Relaxed structures from a DFT study of interstitial H in amorphous In-Ga-Zn oxide (In:Ga:Zn = 1:3:2)

They can include metastable forms and reference structures, such as a clean host or a free molecule. Learned potentials proposed many of the starting structures, and made any amorphous part.

A periodic cell (Ga36HIn12O96Zn24, charge -1), relaxed in HSE06:
169
Lattice="12.9185 0 0 0 12.9185 0 0 0 12.9185" pbc="T T T"
O 2.44 2.248 0.054
Ga 10.368 4.822 0.216
O 10.716 11.76 0.241
Zn 4.807 8.847 0.445
O 2.139 5.179 0.503
O 6.749 3.127 0.619
Zn 6.479 1.296 0.67
O 4.708 10.927 0.661
O 7.127 12.341 0.662
Zn 7.485 6.294 0.769
Ga 11.056 1.743 0.879
O 1.304 7.927 0.894
O 11.399 3.56 1.127
O 0.606 10.808 1.172
In 2.662 11.351 1.16
O 11.466 8.118 1.263
O 12.532 0.753 1.431
O 5.553 5.556 1.357
O 9.242 5.601 1.385
O 8.54 9.813 1.403
Ga 12.097 11.895 1.444
In 9.005 12.038 1.378
Zn 1.419 1.588 1.64
O 9.692 1.127 1.924
Ga 5.742 11.991 1.898
Ga 5.652 3.857 1.957
Ga 0.017 7.383 2.096
O 2.512 0.131 2.324
O 4.894 8.448 2.323
Zn 10.237 9.206 2.287
O 7.316 7.282 2.403
O 4.008 3.246 2.544
O 5.95 0.829 2.575
In 2.315 4.714 2.594
O 0.917 3.153 2.676
Zn 6.936 9.124 2.746
Ga 12.214 4.027 2.753
O 0.092 5.693 2.755
Ga 5.344 6.731 2.767
O 2.622 10.226 2.938
O 11.411 10.829 2.882
O 3.348 6.401 3.232
Zn 8.972 6.451 3.152
Zn 2.925 8.301 3.163
O 5.936 10.798 3.235
Zn 0.634 10.306 3.427
O 8.728 11.734 3.405
O 6.662 3.654 3.513
O 0.591 8.371 3.54
Zn 9.925 1.767 3.806
O 9.933 8.056 3.795
Ga 6.639 1.829 3.98
O 10.929 3.558 4.011
Ga 2.349 12.786 4.148
Zn 4.185 10.405 4.231
Ga 10.336 11.597 4.213
Ga 3.725 2.616 4.316
O 5.85 6.301 4.501
O 11.082 0.265 4.625
Zn 7.303 11.196 4.57
O 0.758 11.923 4.616
O 2.251 1.589 4.758
O 8.243 1.62 4.771
O 2.85 4.144 4.811
O 8.754 5.339 4.787
O 7.383 9.16 4.862
O 3.844 12.124 4.906
Ga 6.958 4.877 4.979
O 3.928 8.675 5.025
Zn 0.018 7.393 5.071
O 5.223 1.929 5.213
Zn 3.399 5.893 5.235
Ga 9.168 8.8 5.254
Ga 10.432 4.752 5.407
In 0.816 3.103 5.486
O 9.943 10.487 5.624
Ga 12.534 12.864 5.721
O 11.617 6.138 5.866
In 5.797 8.034 5.87
O 1.578 6.66 6.083
O 6.759 12.186 6.061
Zn 4.707 0.071 6.341
O 12.617 8.889 6.374
Zn 7.986 0.76 6.49
O 6.147 4.269 6.495
O 12.64 1.457 6.694
O 4.222 6.684 6.796
In 2.765 8.193 6.827
O 9.429 8.009 6.865
O 10.371 3.872 7.035
O 2.314 10.223 7.006
Zn 0.315 5.461 7.051
O 9.692 0.245 7.22
Ga 5.406 2.717 7.189
O 6.944 6.852 7.176
O 12.417 11.724 7.335
O 3.906 1.564 7.421
O 5.545 9.539 7.373
Ga 0.546 10.152 7.383
In 11.369 7.805 7.618
Ga 6.48 11.113 7.56
In 10.13 11.185 7.617
In 10.72 1.948 7.656
O 6.855 1.712 7.816
O 1.058 3.925 8.103
In 5.472 5.757 8.13
O 5.025 12.098 8.123
H 2.016 3.948 8.21
Ga 8.269 7.509 8.196
O 8.119 10.953 8.35
Zn 10.592 5.018 8.626
O 12.248 6.263 8.634
In 3.895 10.411 8.613
O 4.806 3.866 8.659
O 10.747 9.498 8.67
Zn 0.049 0.135 8.771
Ga 3.16 0.818 8.904
O 3.088 8.471 8.944
O 9.213 6.217 9.139
O 0.406 9.442 9.134
O 1.448 1.372 9.271
O 11.833 1.622 9.415
O 9.244 2.267 9.38
O 2.664 11.964 9.398
Ga 7.543 1.629 9.508
Ga 0.375 2.892 9.582
O 7.711 8.351 9.734
O 11.581 4.019 9.996
O 5.417 6.801 9.957
O 10.292 11.624 10.022
Ga 1.706 8.498 10.113
Ga 11.761 10.147 10.062
Ga 8.473 11.474 10.078
Ga 4.876 3.188 10.333
O 7.355 0.014 10.38
O 3.938 1.609 10.405
Ga 6.001 8.509 10.411
O 5.208 10.191 10.394
O 12.785 11.777 10.493
Zn 12.772 5.599 10.614
Ga 10.47 2.696 10.674
O 6.689 2.866 10.661
Zn 8.353 6.713 10.782
O 1.099 3.969 10.911
Ga 1.666 11.513 10.863
O 1.266 6.974 11.035
Zn 11.196 12.632 11.414
O 1.899 9.792 11.466
O 4.148 4.278 11.583
O 11.841 9.111 11.591
O 7.877 10.682 11.593
In 5.967 11.703 11.693
Zn 5.066 6.039 11.76
O 9.374 3.768 11.926
O 7.132 5.599 11.887
O 10.902 1.495 11.995
Ga 7.536 3.815 12.011
Ga 3.407 1.001 12.09
Ga 2.402 3.88 12.158
O 11.451 5.983 12.16
O 9.186 7.806 12.204
O 6.439 8.434 12.32
O 2.337 12.445 12.278
O 3.889 7.442 12.407
Ga 10.984 7.725 12.439
O 5.067 0.474 12.553
Ga 2.208 6.856 12.647
Ga 8.093 9.206 12.627
Zn 0.455 9.379 12.784
